Relaxed structures from a DFT study of a Si vacancy near the interface of pseudomorphic Si0.75Ge0.25 on Si(001)

They can include metastable forms and reference structures, such as a clean host or a free molecule. Learned potentials proposed many of the starting structures, and made any amorphous part.

A periodic cell (Ge30Si209, charge -4), relaxed in r2SCAN:
239
Lattice="12.174 0 0 0 12.174 0 0 0 32.9198" pbc="T T T"
Si 7.94 0.61 0.714
Si 11.601 1.861 0.736
Si 3.063 3.043 0.739
Si 6.708 4.294 0.718
Si 5.487 7.939 0.725
Ge 9.148 9.149 0.731
Ge 0.659 10.328 0.73
Si 4.29 11.581 0.744
Ge 10.384 5.479 0.762
Si 1.853 6.714 0.753
Ge 0.066 0.042 2.148
Si 3.691 1.232 2.119
Ge 7.339 2.451 2.119
Si 2.427 4.866 2.086
Si 6.129 6.124 2.072
Si 9.779 7.33 2.146
Si 4.878 9.75 2.114
Si 8.503 10.987 2.112
Si 11.028 3.636 2.165
Si 1.277 8.521 2.171
Ge 4.266 5.52 3.449
Si 1.921 0.633 3.547
Si 5.498 1.812 3.505
Si 9.204 3.035 3.511
Si 0.675 4.263 3.54
Si 7.936 6.725 3.455
Si 11.608 7.918 3.51
Si 6.696 10.359 3.476
Ge 10.339 11.579 3.526
Si 3.084 9.211 3.553
Si 7.317 8.526 4.814
Si 9.776 1.25 4.932
Ge 4.867 3.66 4.895
Ge 8.545 4.889 4.869
Si 0.02 6.088 4.88
Si 3.631 7.34 4.859
Si 11.022 9.737 4.872
Si 6.118 12.168 4.863
Ge 1.348 2.444 5.01
Si 2.6 11.075 4.972
Si 7.913 0.664 6.223
Si 1.829 6.707 6.237
Ge 5.493 7.895 6.229
Ge 9.16 9.103 6.226
Si 11.596 1.831 6.312
Si 6.719 4.231 6.262
Si 10.388 5.462 6.267
Ge 0.683 10.423 6.262
Si 4.389 11.838 6.42
Si 3.219 2.993 6.495
Si 6.973 2.322 7.595
Si 2.399 4.887 7.614
Si 6.048 6.027 7.622
Si 9.713 7.246 7.626
Si 1.228 8.523 7.598
Ge 4.93 9.827 7.6
Ge 8.567 11.003 7.634
Si 0.171 0.094 7.713
Si 10.862 3.617 7.655
Si 4.448 1.599 8.188
Si 8.921 2.95 8.926
Si 2.118 0.748 9.006
Si 0.561 4.242 8.991
Si 4.212 5.431 9.003
Si 7.877 6.627 8.965
Ge 11.554 7.919 8.998
Ge 3.031 9.188 9.002
Si 6.724 10.386 9.05
Si 10.449 11.605 9.013
Ge 5.932 0.195 10.13
Si 4.706 3.427 10.138
Si 9.648 1.197 10.334
Si 8.404 4.78 10.311
Si 1.211 2.436 10.364
Si 12.16 6.057 10.368
Ge 3.637 7.28 10.392
Ge 7.297 8.487 10.362
Si 10.938 9.765 10.401
Si 2.377 11.027 10.378
Si 6.535 4.138 11.595
Si 7.807 0.588 11.665
Ge 11.517 1.788 11.706
Si 3.005 3.067 11.733
Ge 10.255 5.473 11.691
Si 0.595 10.342 11.745
Ge 4.256 11.563 11.726
Si 1.779 6.665 11.77
Si 5.475 7.855 11.782
Si 9.113 9.145 11.759
Si 7.26 2.418 13.04
Si 3.577 1.222 13.097
Si 2.412 4.857 13.135
Si 6.039 5.977 13.064
Si 9.659 7.308 13.106
Si 1.209 8.516 13.101
Si 8.461 10.974 13.087
Si 12.137 12.13 13.13
Ge 10.911 3.645 13.15
Ge 4.854 9.698 13.167
Si 1.796 0.565 14.476
Ge 5.437 1.813 14.483
Si 9.028 3.054 14.477
Si 0.607 4.249 14.496
Si 4.233 5.463 14.498
Si 7.848 6.654 14.461
Ge 11.518 7.926 14.478
Si 2.993 9.089 14.53
Si 6.704 10.338 14.527
Si 10.295 11.543 14.466
Ge 9.675 1.211 15.864
Ge 1.198 2.404 15.886
Si 4.843 3.663 15.89
Si 8.473 4.866 15.867
Ge 12.16 6.06 15.907
Si 3.632 7.279 15.884
Si 7.28 8.488 15.857
Si 10.903 9.761 15.881
Si 2.397 10.933 15.869
Si 6.054 12.141 15.891
Si 5.458 7.906 17.241
Si 9.095 9.105 17.24
Si 0.571 10.345 17.241
Si 4.222 11.545 17.242
Si 7.849 0.583 17.275
Si 11.52 1.817 17.276
Si 3.047 3.041 17.272
Si 6.666 4.262 17.252
Si 10.289 5.45 17.263
Si 1.836 6.686 17.284
Si 3.636 1.202 18.619
Si 7.275 2.43 18.62
Si 10.922 3.641 18.633
Si 2.421 4.856 18.64
Si 6.065 6.086 18.62
Si 9.714 7.292 18.618
Si 1.199 8.523 18.617
Si 4.845 9.728 18.613
Si 8.488 10.931 18.619
Si 12.144 12.162 18.622
Si 1.804 0.603 19.981
Si 5.458 1.818 19.991
Si 9.101 3.03 19.994
Si 0.585 4.253 19.99
Si 4.248 5.474 19.996
Si 7.892 6.692 19.989
Si 11.548 7.902 19.979
Si 3.024 9.127 19.986
Si 6.669 10.335 19.989
Si 10.32 11.547 19.983
Si 9.721 1.203 21.352
Si 1.201 2.427 21.352
Si 4.857 3.647 21.357
Si 8.505 4.865 21.354
Si 12.161 6.083 21.352
Si 3.638 7.304 21.355
Si 7.287 8.516 21.358
Si 10.941 9.727 21.35
Si 2.422 10.955 21.351
Si 6.075 12.167 21.354
Si 7.901 0.6 22.721
Si 11.551 1.818 22.716
Si 3.03 3.041 22.718
Si 6.685 4.256 22.722
Si 10.336 5.475 22.717
Si 1.814 6.694 22.719
Si 5.465 7.91 22.723
Si 9.118 9.125 22.721
Si 0.597 10.343 22.714
Si 4.249 11.564 22.718
Si 3.647 1.218 24.084
Si 7.301 2.431 24.085
Si 10.951 3.649 24.082
Si 2.429 4.869 24.083
Si 6.082 6.085 24.087
Si 9.734 7.301 24.085
Si 1.212 8.522 24.083
Si 4.865 9.74 24.084
Si 8.518 10.953 24.088
Si 12.168 12.171 24.082
Si 1.823 0.61 25.448
Si 5.476 1.825 25.449
Si 0.605 4.262 25.448
Si 4.258 5.477 25.45
Si 11.562 7.913 25.45
Si 3.041 9.132 25.448
Si 9.129 3.042 25.451
Si 7.912 6.694 25.452
Si 6.693 10.347 25.452
Si 10.347 11.567 25.453
Si 6.091 0.002 26.816
Si 9.746 1.223 26.82
Si 1.222 2.44 26.814
Si 4.875 3.653 26.815
Si 8.525 4.868 26.818
Si 0.004 6.089 26.816
Si 3.657 7.307 26.811
Si 7.311 8.523 26.816
Si 10.961 9.742 26.816
Si 2.44 10.961 26.812
Si 7.919 0.614 28.181
Si 11.576 1.837 28.185
Si 3.052 3.048 28.179
Si 6.702 4.26 28.184
Si 10.354 5.479 28.182
Si 1.835 6.701 28.178
Si 5.487 7.912 28.177
Si 9.138 9.137 28.183
Si 0.617 10.354 28.177
Si 4.266 11.57 28.181
Si 0.02 0.01 29.542
Si 3.666 1.227 29.548
Si 2.451 4.878 29.543
Si 6.096 6.088 29.547
Si 9.748 7.309 29.544
Si 1.234 8.531 29.543
Si 4.885 9.741 29.537
Si 8.537 10.968 29.549
Si 7.318 2.438 29.553
Si 10.974 3.664 29.558
Si 1.844 0.618 30.913
Si 5.491 1.834 30.921
Si 9.147 3.047 30.92
Si 0.635 4.279 30.92
Si 4.272 5.485 30.919
Si 7.923 6.701 30.909
Si 11.581 7.919 30.901
Si 3.068 9.133 30.908
Si 6.707 10.359 30.905
Si 10.371 11.585 30.908
Si 10.983 9.751 32.246
Si 6.108 0.007 32.282
Si 9.774 1.228 32.294
Si 1.244 2.447 32.28
Si 4.881 3.661 32.288
Si 8.528 4.875 32.273
Si 0.045 6.118 32.28
Si 3.667 7.312 32.288
Si 7.296 8.528 32.262
Si 2.496 10.971 32.264

A periodic cell (Ge30Si209, charge -4), relaxed in r2SCAN:
239
Lattice="12.174 0 0 0 12.174 0 0 0 32.9198" pbc="T T T"
Si 7.911 0.592 0.71
Si 11.557 1.851 0.718
Si 3.034 3.031 0.732
Si 6.675 4.281 0.71
Ge 10.334 5.474 0.733
Si 1.827 6.684 0.734
Si 5.466 7.919 0.722
Ge 9.114 9.12 0.743
Ge 0.628 10.3 0.711
Si 4.264 11.561 0.736
Ge 0.012 0.016 2.108
Si 3.656 1.214 2.103
Ge 7.303 2.436 2.107
Si 10.956 3.635 2.126
Si 2.405 4.851 2.085
Si 6.102 6.104 2.077
Si 1.232 8.479 2.142
Si 4.85 9.728 2.106
Si 8.467 10.966 2.112
Si 9.734 7.291 2.163
Si 1.86 0.609 3.492
Si 5.464 1.792 3.49
Si 9.156 3.024 3.506
Si 0.592 4.278 3.475
Ge 4.25 5.501 3.464
Si 7.895 6.671 3.492
Si 11.577 7.888 3.506
Si 3.041 9.151 3.508
Si 6.664 10.332 3.481
Ge 10.306 11.559 3.518
Si 7.287 8.496 4.824
Si 9.719 1.232 4.911
Ge 1.194 2.439 4.881
Ge 4.853 3.628 4.9
Ge 8.474 4.819 4.935
Si 12.163 6.067 4.888
Si 3.613 7.324 4.873
Si 10.981 9.708 4.858
Si 2.501 11.004 4.877
Si 6.092 12.156 4.853
Si 7.887 0.641 6.232
Ge 9.138 9.07 6.226
Ge 0.638 10.385 6.246
Si 11.529 1.822 6.288
Si 3.016 3.025 6.295
Si 10.356 5.438 6.28
Si 1.818 6.679 6.252
Ge 5.476 7.875 6.262
Si 4.279 11.72 6.276
Si 6.663 4.101 6.384
Si 2.415 4.858 7.633
Si 9.707 7.233 7.639
Si 1.225 8.508 7.6
Ge 4.92 9.841 7.623
Ge 8.557 10.979 7.618
Si 0.08 0.063 7.671
Si 3.954 1.436 7.721
Si 10.876 3.612 7.671
Si 6.049 5.988 7.655
Si 6.989 2.162 7.776
Si 1.996 0.708 8.944
Si 8.966 2.953 8.961
Si 0.577 4.242 9
Si 4.264 5.3 9.043
Si 7.871 6.652 8.988
Ge 11.557 7.917 9.003
Ge 3.039 9.15 9.007
Si 10.413 11.602 9.018
Si 6.709 10.524 9.055
Ge 6.152 0.495 10.143
Si 4.849 3.333 10.285
Si 8.428 4.803 10.338
Ge 7.297 8.569 10.35
Si 9.726 1.22 10.377
Si 1.281 2.454 10.362
Si 0.012 6.064 10.378
Ge 3.678 7.219 10.38
Si 10.972 9.78 10.401
Si 2.441 11.041 10.35
Ge 4.347 11.699 11.639
Ge 11.603 1.802 11.719
Si 6.596 4.191 11.686
Ge 10.286 5.487 11.704
Si 0.649 10.374 11.733
Si 7.936 0.614 11.767
Si 3.056 3.095 11.765
Si 1.811 6.677 11.773
Si 5.501 7.881 11.775
Si 9.142 9.169 11.759
Si 3.611 1.249 13.117
Si 7.335 2.455 13.101
Si 6.093 6.036 13.107
Si 9.692 7.331 13.109
Si 1.253 8.543 13.089
Ge 4.895 9.777 13.102
Si 8.536 10.977 13.138
Si 0.018 12.144 13.143
Ge 10.958 3.658 13.159
Si 2.436 4.882 13.152
Si 1.84 0.577 14.496
Ge 5.481 1.836 14.497
Si 9.091 3.082 14.52
Si 0.64 4.272 14.514
Si 4.269 5.491 14.506
Si 7.895 6.695 14.494
Ge 11.559 7.953 14.472
Si 3.047 9.135 14.5
Si 6.733 10.36 14.523
Si 10.36 11.558 14.498
Ge 9.722 1.226 15.888
Ge 1.232 2.421 15.896
Si 4.875 3.685 15.897
Si 8.517 4.897 15.89
Ge 0.014 6.087 15.913
Si 3.668 7.317 15.871
Si 7.311 8.522 15.874
Si 10.951 9.772 15.902
Si 2.436 10.945 15.879
Si 6.088 12.158 15.897
Si 5.487 7.925 17.247
Si 7.883 0.598 17.283
Si 11.56 1.833 17.295
Si 3.08 3.059 17.278
Si 6.699 4.28 17.259
Si 10.324 5.48 17.282
Si 1.871 6.716 17.277
Si 9.129 9.132 17.252
Si 0.614 10.356 17.257
Si 4.258 11.559 17.251
Si 0.003 -0.001 18.634
Si 3.663 1.215 18.623
Si 7.3 2.444 18.625
Si 10.95 3.659 18.642
Si 2.446 4.877 18.635
Si 6.088 6.101 18.624
Si 9.736 7.314 18.632
Si 1.227 8.533 18.629
Si 4.87 9.74 18.622
Si 8.517 10.949 18.632
Si 1.833 0.614 19.99
Si 5.482 1.829 19.995
Si 9.125 3.043 19.998
Si 0.612 4.271 19.992
Si 4.269 5.487 19.998
Si 7.911 6.705 19.995
Si 11.571 7.917 19.989
Si 3.049 9.139 19.995
Si 6.693 10.345 19.995
Si 10.348 11.561 19.993
Si 6.09 0.001 21.357
Si 9.738 1.214 21.357
Si 1.219 2.439 21.354
Si 4.87 3.655 21.358
Si 8.518 4.873 21.357
Si 0 6.092 21.358
Si 3.652 7.31 21.361
Si 7.3 8.524 21.364
Si 10.957 9.738 21.359
Si 2.438 10.963 21.359
Si 7.915 0.606 22.723
Si 11.566 1.827 22.717
Si 3.043 3.048 22.721
Si 6.695 4.261 22.723
Si 10.347 5.48 22.719
Si 1.826 6.7 22.723
Si 5.476 7.915 22.727
Si 9.131 9.131 22.724
Si 0.61 10.351 22.72
Si 4.263 11.57 22.722
Si 12.172 0.002 24.084
Si 3.65 1.22 24.085
Si 7.304 2.433 24.085
Si 10.954 3.652 24.083
Si 2.431 4.871 24.085
Si 6.084 6.086 24.088
Si 9.737 7.303 24.086
Si 1.215 8.524 24.085
Si 4.868 9.742 24.087
Si 8.521 10.956 24.089
Si 1.824 0.611 25.448
Si 5.477 1.825 25.449
Si 9.13 3.041 25.449
Si 0.606 4.261 25.449
Si 4.258 5.477 25.45
Si 11.563 7.913 25.45
Si 3.041 9.133 25.449
Si 7.912 6.693 25.451
Si 6.694 10.347 25.452
Si 10.348 11.567 25.452
Si 9.737 1.217 26.817
Si 1.213 2.435 26.815
Si 4.866 3.649 26.812
Si 8.516 4.863 26.813
Si 12.169 6.086 26.814
Si 3.647 7.304 26.81
Si 7.303 8.519 26.812
Si 10.954 9.739 26.814
Si 2.432 10.959 26.813
Si 6.082 12.172 26.814
Si 7.908 0.607 28.177
Si 11.563 1.827 28.183
Si 3.041 3.043 28.177
Si 6.69 4.255 28.178
Si 10.342 5.472 28.176
Si 1.823 6.696 28.176
Si 5.475 7.908 28.17
Si 9.128 9.131 28.178
Si 0.608 10.348 28.177
Si 4.256 11.565 28.18
Si 3.647 1.218 29.546
Si 7.295 2.428 29.545
Si 2.431 4.87 29.539
Si 6.073 6.08 29.537
Si 9.729 7.297 29.536
Si 1.216 8.522 29.54
Si 4.869 9.732 29.533
Si 8.518 10.957 29.544
Si -0.001 12.172 29.543
Si 10.951 3.651 29.551
Si 1.823 0.607 30.911
Si 5.47 1.824 30.917
Si 9.12 3.036 30.909
Si 0.611 4.264 30.909
Si 4.252 5.476 30.911
Si 7.897 6.694 30.895
Si 11.559 7.904 30.893
Si 3.051 9.122 30.902
Si 6.689 10.347 30.903
Si 10.347 11.566 30.906
Si 10.947 9.724 32.244
Si 9.737 1.213 32.279
Si 1.213 2.436 32.275
Si 4.852 3.649 32.281
Si 8.486 4.864 32.254
Si 0.015 6.097 32.268
Si 3.645 7.298 32.282
Si 7.271 8.511 32.258
Si 2.47 10.954 32.257
Si 6.081 12.166 32.276

A periodic cell (Ge30Si209, charge -3, net moment 1 μB), relaxed in r2SCAN:
239
Lattice="12.174 0 0 0 12.174 0 0 0 32.9198" pbc="T T T"
Si 7.913 0.597 0.705
Si 11.56 1.853 0.709
Si 3.034 3.034 0.727
Si 6.678 4.286 0.706
Ge 10.338 5.477 0.731
Si 1.822 6.683 0.722
Si 5.467 7.925 0.717
Ge 9.123 9.133 0.729
Ge 0.625 10.307 0.709
Si 4.264 11.565 0.732
Ge 0.006 0.023 2.107
Si 3.654 1.217 2.099
Ge 7.307 2.442 2.102
Si 10.965 3.635 2.122
Si 2.403 4.855 2.079
Si 6.103 6.111 2.071
Si 9.746 7.308 2.144
Si 1.224 8.475 2.128
Si 4.851 9.733 2.102
Si 8.471 10.973 2.105
Si 1.855 0.612 3.486
Si 5.465 1.798 3.482
Si 9.163 3.029 3.498
Si 0.599 4.275 3.478
Ge 4.247 5.502 3.455
Si 7.907 6.705 3.462
Si 11.576 7.894 3.507
Si 3.033 9.136 3.485
Si 6.667 10.345 3.474
Ge 10.299 11.57 3.523
Si 7.288 8.511 4.817
Si 2.474 10.979 4.842
Si 6.087 12.165 4.848
Si 9.703 1.244 4.924
Ge 1.212 2.438 4.892
Ge 4.86 3.635 4.89
Ge 8.51 4.865 4.882
Si 0.002 6.07 4.887
Si 3.615 7.324 4.866
Si 10.968 9.714 4.861
Ge 5.478 7.885 6.25
Ge 9.12 9.098 6.236
Ge 0.629 10.375 6.244
Si 4.254 11.661 6.223
Si 7.851 0.684 6.251
Si 11.531 1.824 6.289
Si 3.053 2.991 6.311
Si 6.702 4.188 6.304
Si 10.367 5.453 6.274
Si 1.833 6.663 6.254
Si 2.443 4.833 7.634
Si 6.068 6.014 7.637
Si 9.707 7.25 7.633
Si 1.225 8.495 7.596
Ge 4.906 9.829 7.614
Ge 8.518 11.014 7.632
Si 0.062 0.051 7.671
Si 3.938 1.31 7.683
Si 7.011 2.334 7.71
Si 10.893 3.625 7.669
Si 1.984 0.663 8.94
Si 8.977 2.991 8.954
Si 0.598 4.237 8.998
Si 4.303 5.285 9.028
Si 7.875 6.677 8.988
Ge 11.557 7.915 9.005
Ge 3.037 9.127 9.008
Si 10.391 11.605 9.018
Si 6.659 10.555 9.062
Ge 5.996 0.476 10.225
Si 1.292 2.431 10.347
Si 4.961 3.381 10.343
Si 8.453 4.835 10.343
Ge 7.281 8.595 10.347
Si 9.694 1.229 10.365
Si 0.027 6.062 10.376
Ge 3.691 7.196 10.38
Si 10.955 9.777 10.401
Si 2.423 11.005 10.365
Ge 11.594 1.795 11.706
Si 3.089 3.045 11.742
Si 6.66 4.231 11.743
Ge 10.307 5.496 11.71
Si 0.629 10.356 11.74
Ge 4.298 11.624 11.71
Si 7.89 0.625 11.751
Si 1.824 6.66 11.774
Si 5.504 7.875 11.778
Si 9.127 9.175 11.761
Si 3.602 1.224 13.139
Si 7.346 2.451 13.122
Si 2.46 4.85 13.132
Si 6.103 6.058 13.137
Si 9.692 7.338 13.111
Si 1.251 8.527 13.094
Ge 4.88 9.731 13.146
Si 8.518 10.991 13.129
Si 0.008 12.138 13.141
Ge 10.965 3.652 13.155
Si 1.823 0.572 14.508
Ge 5.479 1.831 14.503
Si 9.106 3.075 14.531
Si 0.654 4.258 14.503
Si 4.27 5.481 14.51
Si 7.909 6.703 14.512
Ge 11.557 7.948 14.476
Si 3.029 9.111 14.526
Si 6.73 10.355 14.53
Si 10.348 11.555 14.494
Ge 9.727 1.219 15.897
Ge 1.227 2.418 15.905
Si 4.877 3.679 15.903
Si 8.522 4.893 15.896
Ge 0.02 6.076 15.905
Si 3.66 7.298 15.887
Si 7.317 8.526 15.887
Si 10.949 9.771 15.9
Si 2.429 10.939 15.886
Si 6.086 12.153 15.903
Si 5.486 7.919 17.249
Si 7.882 0.594 17.286
Si 11.559 1.828 17.305
Si 3.078 3.055 17.283
Si 6.701 4.276 17.262
Si 10.332 5.473 17.283
Si 1.865 6.703 17.288
Si 9.134 9.132 17.262
Si 0.607 10.353 17.262
Si 4.254 11.554 17.254
Si 3.663 1.212 18.627
Si 7.3 2.441 18.628
Si 10.95 3.656 18.649
Si 2.444 4.869 18.645
Si 6.09 6.097 18.627
Si 9.742 7.31 18.633
Si 1.224 8.529 18.632
Si 4.869 9.736 18.624
Si 8.519 10.949 18.638
Si 0.003 12.17 18.642
Si 1.833 0.611 19.995
Si 5.481 1.826 19.997
Si 9.123 3.042 20.002
Si 0.611 4.265 20
Si 4.27 5.484 20.001
Si 7.914 6.702 19.995
Si 11.571 7.914 19.994
Si 3.048 9.135 19.997
Si 6.692 10.342 19.997
Si 10.347 11.561 19.999
Si 6.09 -0.001 21.358
Si 9.738 1.214 21.361
Si 1.219 2.435 21.359
Si 4.871 3.653 21.36
Si 8.518 4.872 21.359
Si 0.002 6.09 21.362
Si 3.653 7.308 21.361
Si 7.302 8.521 21.364
Si 10.958 9.737 21.362
Si 2.44 10.96 21.361
Si 7.914 0.605 22.725
Si 11.566 1.826 22.721
Si 3.043 3.047 22.722
Si 6.696 4.261 22.725
Si 10.347 5.479 22.721
Si 1.827 6.699 22.724
Si 5.478 7.914 22.727
Si 9.131 9.13 22.725
Si 0.61 10.35 22.722
Si 4.264 11.569 22.724
Si -0.001 0.001 24.086
Si 3.652 1.22 24.085
Si 7.305 2.433 24.086
Si 10.956 3.652 24.085
Si 2.433 4.871 24.085
Si 6.085 6.086 24.088
Si 9.738 7.303 24.087
Si 1.217 8.524 24.086
Si 4.87 9.741 24.087
Si 8.522 10.955 24.089
Si 1.825 0.612 25.448
Si 5.478 1.826 25.448
Si 9.13 3.042 25.449
Si 0.608 4.263 25.448
Si 4.259 5.478 25.449
Si 11.564 7.914 25.449
Si 3.043 9.134 25.448
Si 7.913 6.694 25.45
Si 6.695 10.348 25.451
Si 10.348 11.567 25.451
Si 6.084 0 26.813
Si 9.738 1.218 26.816
Si 1.216 2.438 26.813
Si 4.867 3.651 26.811
Si 8.517 4.865 26.813
Si 12.171 6.087 26.813
Si 3.65 7.306 26.808
Si 7.304 8.52 26.812
Si 10.955 9.74 26.813
Si 2.434 10.96 26.811
Si 7.908 0.609 28.176
Si 11.565 1.83 28.177
Si 3.043 3.045 28.175
Si 6.69 4.257 28.177
Si 10.343 5.474 28.174
Si 1.825 6.698 28.173
Si 5.476 7.91 28.169
Si 9.129 9.133 28.176
Si 0.609 10.35 28.173
Si 4.257 11.567 28.178
Si 0.003 0.002 29.536
Si 3.65 1.22 29.543
Si 7.296 2.431 29.543
Si 10.952 3.652 29.545
Si 2.433 4.872 29.536
Si 6.075 6.083 29.536
Si 9.731 7.3 29.532
Si 1.219 8.524 29.536
Si 4.87 9.735 29.532
Si 8.519 10.96 29.54
Si 1.825 0.609 30.906
Si 5.472 1.827 30.915
Si 9.121 3.04 30.904
Si 0.611 4.264 30.901
Si 4.253 5.479 30.909
Si 7.899 6.697 30.893
Si 11.561 7.908 30.887
Si 3.051 9.126 30.899
Si 6.69 10.35 30.9
Si 10.35 11.573 30.897
Si 10.952 9.734 32.232
Si 9.739 1.217 32.273
Si 1.216 2.438 32.269
Si 4.854 3.654 32.278
Si 8.49 4.868 32.251
Si 0.013 6.096 32.257
Si 3.645 7.303 32.278
Si 7.275 8.515 32.255
Si 2.469 10.958 32.255
Si 6.083 12.17 32.274

A periodic cell (Ge30Si209, charge -3, net moment 1 μB), relaxed in r2SCAN:
239
Lattice="12.174 0 0 0 12.174 0 0 0 32.9198" pbc="T T T"
Si 7.939 0.61 0.715
Si 11.601 1.86 0.736
Si 3.062 3.043 0.739
Si 6.708 4.294 0.718
Si 5.488 7.939 0.724
Ge 9.147 9.149 0.731
Ge 0.659 10.328 0.731
Si 4.29 11.58 0.743
Ge 10.385 5.478 0.763
Si 1.853 6.715 0.752
Ge 0.065 0.043 2.148
Si 3.691 1.232 2.118
Ge 7.339 2.451 2.12
Si 2.427 4.866 2.086
Si 6.129 6.125 2.073
Si 9.779 7.33 2.145
Si 4.879 9.75 2.112
Si 8.503 10.987 2.113
Si 11.029 3.635 2.166
Si 1.277 8.522 2.171
Ge 4.266 5.521 3.448
Si 1.922 0.633 3.547
Si 5.498 1.812 3.505
Si 9.204 3.035 3.511
Si 0.677 4.261 3.542
Si 7.936 6.725 3.455
Si 11.609 7.918 3.509
Si 6.695 10.359 3.476
Ge 10.338 11.578 3.526
Si 3.086 9.211 3.552
Si 7.318 8.527 4.813
Si 9.776 1.25 4.932
Ge 4.867 3.661 4.893
Ge 8.545 4.889 4.869
Si 0.021 6.088 4.88
Si 3.632 7.34 4.859
Si 11.023 9.737 4.873
Si 6.118 12.167 4.864
Ge 1.35 2.442 5.011
Si 2.601 11.075 4.972
Si 7.912 0.664 6.224
Si 1.828 6.707 6.237
Ge 5.493 7.895 6.228
Ge 9.161 9.103 6.226
Si 11.597 1.83 6.312
Si 6.719 4.232 6.26
Si 10.388 5.462 6.266
Ge 0.684 10.423 6.262
Si 4.389 11.838 6.422
Si 3.222 2.995 6.496
Si 6.971 2.323 7.594
Si 2.399 4.888 7.614
Si 6.048 6.027 7.622
Si 9.713 7.246 7.625
Si 1.229 8.524 7.599
Ge 4.931 9.826 7.599
Ge 8.568 11.002 7.634
Si 0.173 0.095 7.712
Si 10.862 3.616 7.654
Si 4.452 1.6 8.191
Si 8.92 2.949 8.927
Si 2.12 0.747 9.007
Si 0.56 4.242 8.991
Si 4.212 5.431 9.003
Si 7.877 6.627 8.964
Ge 11.554 7.919 8.998
Ge 3.031 9.187 9.002
Si 6.725 10.385 9.049
Si 10.45 11.605 9.013
Ge 5.93 0.192 10.13
Si 4.706 3.427 10.137
Si 9.648 1.197 10.334
Si 8.404 4.781 10.311
Si 1.212 2.436 10.363
Si 12.16 6.057 10.368
Ge 3.637 7.28 10.392
Ge 7.298 8.486 10.362
Si 10.939 9.765 10.401
Si 2.377 11.026 10.379
Si 6.535 4.137 11.595
Si 7.805 0.589 11.664
Ge 11.518 1.787 11.706
Si 3.005 3.066 11.732
Ge 10.255 5.473 11.69
Si 0.595 10.342 11.746
Ge 4.256 11.561 11.728
Si 1.778 6.665 11.77
Si 5.475 7.855 11.782
Si 9.113 9.145 11.759
Si 7.26 2.418 13.041
Si 3.577 1.222 13.097
Ge 10.912 3.645 13.149
Si 2.412 4.857 13.134
Si 6.038 5.977 13.065
Si 9.659 7.308 13.106
Si 1.209 8.516 13.101
Si 8.46 10.975 13.086
Si 12.137 12.13 13.13
Ge 4.855 9.697 13.168
Si 1.796 0.565 14.477
Ge 5.437 1.813 14.483
Si 9.029 3.053 14.477
Si 0.606 4.249 14.496
Si 4.233 5.463 14.499
Si 7.847 6.654 14.461
Ge 11.518 7.925 14.478
Si 2.993 9.089 14.53
Si 6.704 10.338 14.527
Si 10.294 11.544 14.465
Ge 9.675 1.211 15.864
Ge 1.198 2.405 15.886
Si 4.843 3.662 15.89
Si 8.473 4.866 15.866
Ge 12.16 6.059 15.907
Si 3.632 7.279 15.885
Si 7.281 8.488 15.857
Si 10.902 9.761 15.88
Si 2.397 10.933 15.869
Si 6.054 12.141 15.89
Si 5.458 7.906 17.241
Si 9.096 9.105 17.24
Si 0.57 10.345 17.24
Si 4.222 11.545 17.242
Si 7.849 0.584 17.275
Si 11.52 1.817 17.276
Si 3.046 3.041 17.272
Si 6.666 4.261 17.252
Si 10.289 5.45 17.262
Si 1.836 6.686 17.284
Si 3.637 1.202 18.619
Si 7.275 2.431 18.621
Si 10.922 3.641 18.633
Si 2.422 4.856 18.64
Si 6.066 6.086 18.62
Si 9.715 7.292 18.618
Si 1.198 8.523 18.616
Si 4.845 9.728 18.614
Si 8.488 10.931 18.619
Si 12.144 12.162 18.622
Si 1.805 0.603 19.981
Si 5.458 1.818 19.991
Si 9.101 3.031 19.994
Si 0.585 4.253 19.99
Si 4.249 5.474 19.996
Si 7.892 6.692 19.989
Si 11.548 7.902 19.979
Si 3.023 9.128 19.985
Si 6.669 10.335 19.989
Si 10.32 11.547 19.983
Si 9.721 1.204 21.352
Si 1.201 2.428 21.352
Si 4.857 3.647 21.358
Si 8.505 4.865 21.354
Si 12.161 6.083 21.353
Si 3.638 7.304 21.355
Si 7.287 8.516 21.358
Si 10.941 9.728 21.35
Si 2.422 10.955 21.351
Si 6.075 12.167 21.354
Si 7.901 0.6 22.722
Si 11.551 1.818 22.716
Si 3.029 3.041 22.718
Si 6.685 4.256 22.723
Si 10.336 5.475 22.717
Si 1.814 6.694 22.719
Si 5.465 7.91 22.723
Si 9.118 9.125 22.72
Si 0.596 10.343 22.715
Si 4.249 11.564 22.718
Si 3.647 1.218 24.083
Si 7.301 2.431 24.086
Si 10.951 3.649 24.081
Si 2.429 4.869 24.083
Si 6.082 6.085 24.087
Si 9.734 7.301 24.085
Si 1.212 8.522 24.084
Si 4.865 9.74 24.085
Si 8.518 10.953 24.088
Si 12.168 12.171 24.083
Si 1.822 0.61 25.448
Si 5.476 1.825 25.449
Si 0.605 4.262 25.448
Si 4.258 5.477 25.45
Si 11.562 7.913 25.45
Si 3.041 9.132 25.448
Si 9.129 3.042 25.451
Si 7.912 6.694 25.452
Si 6.693 10.347 25.452
Si 10.346 11.567 25.453
Si 6.091 0.002 26.816
Si 9.746 1.223 26.82
Si 1.222 2.44 26.814
Si 4.875 3.653 26.815
Si 8.525 4.869 26.817
Si 0.003 6.089 26.816
Si 3.657 7.307 26.812
Si 7.311 8.523 26.816
Si 10.961 9.742 26.816
Si 2.439 10.962 26.812
Si 7.919 0.614 28.181
Si 11.575 1.837 28.185
Si 3.052 3.048 28.179
Si 6.701 4.26 28.184
Si 10.353 5.48 28.182
Si 1.834 6.701 28.178
Si 5.487 7.912 28.177
Si 9.137 9.137 28.183
Si 0.617 10.354 28.178
Si 4.265 11.57 28.18
Si 0.019 0.01 29.542
Si 3.666 1.226 29.548
Si 2.451 4.878 29.544
Si 6.096 6.088 29.547
Si 9.748 7.309 29.544
Si 1.234 8.531 29.543
Si 4.885 9.741 29.537
Si 8.537 10.968 29.549
Si 7.317 2.438 29.553
Si 10.974 3.664 29.558
Si 1.844 0.617 30.913
Si 5.491 1.834 30.921
Si 9.147 3.047 30.92
Si 0.635 4.279 30.92
Si 4.272 5.485 30.918
Si 7.923 6.701 30.91
Si 11.581 7.919 30.9
Si 3.067 9.133 30.908
Si 6.707 10.359 30.905
Si 10.371 11.584 30.908
Si 10.983 9.751 32.247
Si 6.108 0.006 32.282
Si 9.773 1.228 32.294
Si 1.244 2.447 32.28
Si 4.881 3.661 32.289
Si 8.529 4.875 32.274
Si 0.045 6.118 32.28
Si 3.667 7.312 32.288
Si 7.296 8.528 32.261
Si 2.495 10.971 32.264
